Relaxed crystal structures

Pd2C (R-3m), relaxed in r2SCAN:
{"group": "R-3m", "cell": {"a": 2.659, "c": 35.025}, "sites": [["Pd", "6c", 0, 0, 0.101], ["Pd", "6c", 0, 0, 0.3668], ["C", "6c", 0, 0, 0.1629]]}

Pd2C (Pnnm), relaxed in r2SCAN:
{"group": "Pnnm", "cell": {"a": 5.251, "b": 4.509, "c": 3.179}, "sites": [["Pd", "4g", 0.3253, 0.2725, 0], ["C", "2a", 0, 0, 0]]}

Pd2C (P-31m), relaxed in r2SCAN:
{"group": "P-31m", "cell": {"a": 4.888, "c": 40.518}, "sites": [["Pd", "6k", 0.3341, 0, 0.0293], ["Pd", "2e", 0, 0, 0.0853], ["Pd", "4h", "1/3", "2/3", 0.0853], ["Pd", "6k", 0.6659, 0, 0.1414], ["Pd", "6k", 0.3344, 0, 0.1999], ["Pd", "2e", 0, 0, 0.2559], ["Pd", "4h", "1/3", "2/3", 0.2559], ["Pd", "6k", 0.6671, 0, 0.3121], ["Pd", "6k", 0.3362, 0, 0.3705], ["C", "1a", 0, 0, 0], ["C", "2e", 0, 0, 0.1707], ["C", "2e", 0, 0, 0.3416], ["C", "4h", "1/3", "2/3", 0.4535], ["C", "12l", 0.1667, 0.3333, 0.4535]]}

Pd2C (Pmmn), relaxed in r2SCAN:
{"group": "Pmmn", "origin": 1, "cell": {"a": 2.59, "b": 4.191, "c": 86.313}, "sites": [["Pd", "2a", 0, 0, 0.9921], ["Pd", "2a", 0, 0, 0.0236], ["Pd", "2a", 0, 0, 0.9606], ["Pd", "2a", 0, 0, 0.0552], ["Pd", "2a", 0, 0, 0.9291], ["Pd", "2a", 0, 0, 0.0867], ["Pd", "2a", 0, 0, 0.8976], ["Pd", "2a", 0, 0, 0.1182], ["Pd", "2a", 0, 0, 0.866], ["Pd", "2a", 0, 0, 0.1497], ["Pd", "2a", 0, 0, 0.8345], ["Pd", "2a", 0, 0, 0.1812], ["Pd", "2a", 0, 0, 0.803], ["Pd", "2a", 0, 0, 0.2128], ["Pd", "2a", 0, 0, 0.7715], ["Pd", "2a", 0, 0, 0.2443], ["Pd", "2a", 0, 0, 0.74], ["Pd", "2a", 0, 0, 0.2757], ["Pd", "2a", 0, 0, 0.7084], ["Pd", "2a", 0, 0, 0.3073], ["Pd", "2a", 0, 0, 0.6771], ["Pd", "2a", 0, 0, 0.339], ["Pd", "2a", 0, 0, 0.6456], ["Pd", "2a", 0, 0, 0.37], ["C", "4e", 0, 0.1696, 0.3959], ["C", "4e", 0, 0.166, 0.6034], ["C", "4e", 0, 0.3321, 0.437], ["C", "4e", 0, 0.3321, 0.5629], ["C", "4e", 0, 0.1679, 0.4782], ["C", "4e", 0, 0.1679, 0.5218]]}

Pd2C (C2/m), relaxed in r2SCAN:
{"group": "C2/m", "cell": {"a": 4.908, "b": 8.504, "c": 45.409, "beta": 92.49}, "sites": [["Pd", "4i", 0.3409, 0, 0.026], ["Pd", "8j", 0.3401, 0.3328, 0.0251], ["Pd", "4i", 0.0309, 0, 0.0771], ["Pd", "8j", 0.0319, 0.3328, 0.078], ["Pd", "4i", 0.7128, 0, 0.1291], ["Pd", "8j", 0.7118, 0.3328, 0.1282], ["Pd", "4i", 0.4031, 0, 0.1802], ["Pd", "8j", 0.4044, 0.3329, 0.1811], ["Pd", "4i", 0.0866, 0, 0.2322], ["Pd", "8j", 0.0852, 0.3328, 0.2313], ["Pd", "4i", 0.7774, 0, 0.2831], ["Pd", "8j", 0.7789, 0.3328, 0.2842], ["Pd", "4i", 0.4596, 0, 0.3353], ["Pd", "8j", 0.4564, 0.3336, 0.3345], ["Pd", "4i", 0.1497, 0, 0.3866], ["Pd", "8j", 0.1473, 0.332, 0.3869], ["C", "4i", 0.6861, 0, 0.0515], ["C", "4i", 0.0575, 0, 0.1546], ["C", "4i", 0.4312, 0, 0.2578], ["C", "4i", 0.803, 0, 0.3614], ["C", "8j", 0.109, 0.1666, 0.4607], ["C", "8j", 0.609, 0.1667, 0.4606], ["C", "8j", 0.359, 0.0833, 0.4607], ["C", "8j", 0.8591, 0.0833, 0.4607]]}

Pd2C (Cmcm), relaxed in r2SCAN:
{"group": "Cmcm", "cell": {"a": 4.194, "b": 114.445, "c": 2.591}, "sites": [["Pd", "4c", 0, 0.0662, 0.25], ["Pd", "4c", 0, 0.0896, 0.25], ["Pd", "4c", 0, 0.1134, 0.25], ["Pd", "4c", 0, 0.1372, 0.25], ["Pd", "4c", 0, 0.1609, 0.25], ["Pd", "4c", 0, 0.1847, 0.25], ["Pd", "4c", 0, 0.2084, 0.25], ["Pd", "4c", 0, 0.2322, 0.25], ["Pd", "4c", 0, 0.2559, 0.25], ["Pd", "4c", 0, 0.2797, 0.25], ["Pd", "4c", 0, 0.3034, 0.25], ["Pd", "4c", 0, 0.3272, 0.25], ["Pd", "4c", 0, 0.351, 0.25], ["Pd", "4c", 0, 0.3747, 0.25], ["Pd", "4c", 0, 0.3984, 0.25], ["Pd", "4c", 0, 0.4221, 0.25], ["C", "8g", 0.166, 0.4539, 0.25], ["C", "8g", 0.1678, 0.5156, 0.25], ["C", "8g", 0.1679, 0.9844, 0.25], ["C", "8g", 0.1696, 0.0466, 0.25]]}
